Relaxed structures: In0.25Ga0.75P/In0.0625Al0.9375As on In0.125Al0.875As(001)

Each layer is strained to the substrate's lattice, and an alloy is one quasirandom cell.

Bulk In0.0625Al0.9375As, strained in its (001) plane (In0.0625Al0.9375As), relaxed in r2SCAN+rVV10:
{"group": "P-4m2", "cell": {"a": 8.086, "c": 11.327}, "sites": [["Al", "1a", 0, 0, 0], ["Al", "1c", 0.5, 0.5, 0.5], ["Al", "1d", 0, 0, 0.5], ["Al", "2g", 0, 0.5, 0.0001], ["Al", "2g", 0, 0.5, 0.5003], ["Al", "8l", 0.2479, 0.2483, 0.7479], ["As", "4j", 0, 0.2487, 0.377], ["As", "4j", 0, 0.25, 0.875], ["As", "4k", 0.238, 0.5, 0.1326], ["As", "4k", 0.25, 0.5, 0.6249], ["In", "1b", 0.5, 0.5, 0]]}

A superlattice of the two layers (22 Al, 24 As, 17 Ga, 9 In and 24 P atoms), relaxed in r2SCAN:
96
Lattice="8.0865 0 0 0 8.0865 0 0 0 33.1519" pbc="T T T"
Ga 4.089 0.004 0.649
In 8.046 0.004 0.62
Ga 8.044 4.039 0.636
Ga 4.076 4.04 0.682
P 2.117 0.003 1.929
P 2.006 4.04 1.871
P 6.068 4.035 2.041
P 5.978 0.009 2.101
In 2.031 2.036 3.397
Ga 6.049 2.032 3.41
In 2.031 6.051 3.389
Ga 6.048 6.055 3.371
P 4.135 2.031 4.817
P 7.989 2.019 4.795
P 4.154 6.054 4.778
P 7.97 6.068 4.756
Ga 4.092 4.062 6.074
Ga 8.029 4.063 6.066
Ga 4.095 8.067 6.08
Ga 8.031 8.067 6.073
P 2.028 4.136 7.282
P 2.017 7.992 7.304
P 6.067 0 7.44
P 6.05 4.044 7.418
In 2.035 2.033 8.707
Ga 6.052 2.036 8.72
Ga 2.034 6.051 8.686
Ga 6.055 6.052 8.71
P 8.077 5.978 9.973
P 4.059 6.074 10.032
P 4.153 2.011 10.12
P 7.978 2.113 10.063
Ga 4.088 4.064 11.351
Ga 8.031 4.067 11.383
Ga 4.099 8.067 11.403
In 8.035 8.064 11.417
P 2.035 4.047 12.558
P 2.13 8.085 12.692
P 6.033 4.07 12.758
P 5.962 8.068 12.888
In 2.062 2.067 14.116
Ga 6.018 2.063 14.117
In 2.063 6.021 14.125
Ga 6.018 6.028 14.155
P 7.982 2.125 15.45
P 7.99 5.963 15.468
P 4.144 2.045 15.589
P 4.137 6.043 15.608
In 8.047 0.004 16.848
Al 8.041 4.04 16.844
Al 4.087 0.004 16.862
Al 4.084 4.04 16.902
As 2.006 4.039 18.232
As 2.116 0.003 18.306
As 6.078 4.041 18.322
As 5.971 0.002 18.394
Al 2.031 2.037 19.674
Al 6.057 2.037 19.732
Al 2.031 6.049 19.668
Al 6.057 6.049 19.728
As 0.015 2.02 21.091
As 4.029 2.032 21.106
As 0.016 6.066 21.087
As 4.028 6.054 21.103
Al 0.009 4.044 22.492
Al 4.036 4.043 22.493
Al 0.009 8.085 22.492
Al 4.036 8.085 22.493
As 2.021 -0.001 23.902
As 6.067 -0.001 23.89
As 2.033 4.043 23.887
As 6.056 4.043 23.875
Al 2.036 2.03 25.286
Al 6.053 2.03 25.283
Al 2.036 6.056 25.286
Al 6.053 6.056 25.283
As 0.003 2.112 26.64
As 0.003 5.973 26.639
As 4.042 2.009 26.707
As 4.042 6.077 26.707
Al 0.008 4.043 28.127
Al 4.039 4.043 28.087
Al 4.039 8.085 28.137
In 0.009 8.085 28.151
As 2.048 4.045 29.522
As 6.044 4.044 29.49
As 5.963 8.085 29.631
As 2.129 8.085 29.661
Al 6.031 2.063 30.941
Al 6.031 6.023 30.945
Al 2.063 2.062 30.984
Al 2.063 6.024 30.99
As 8.068 2.123 32.277
As 8.067 5.964 32.285
As 4.071 2.044 32.408
As 4.073 6.043 32.416
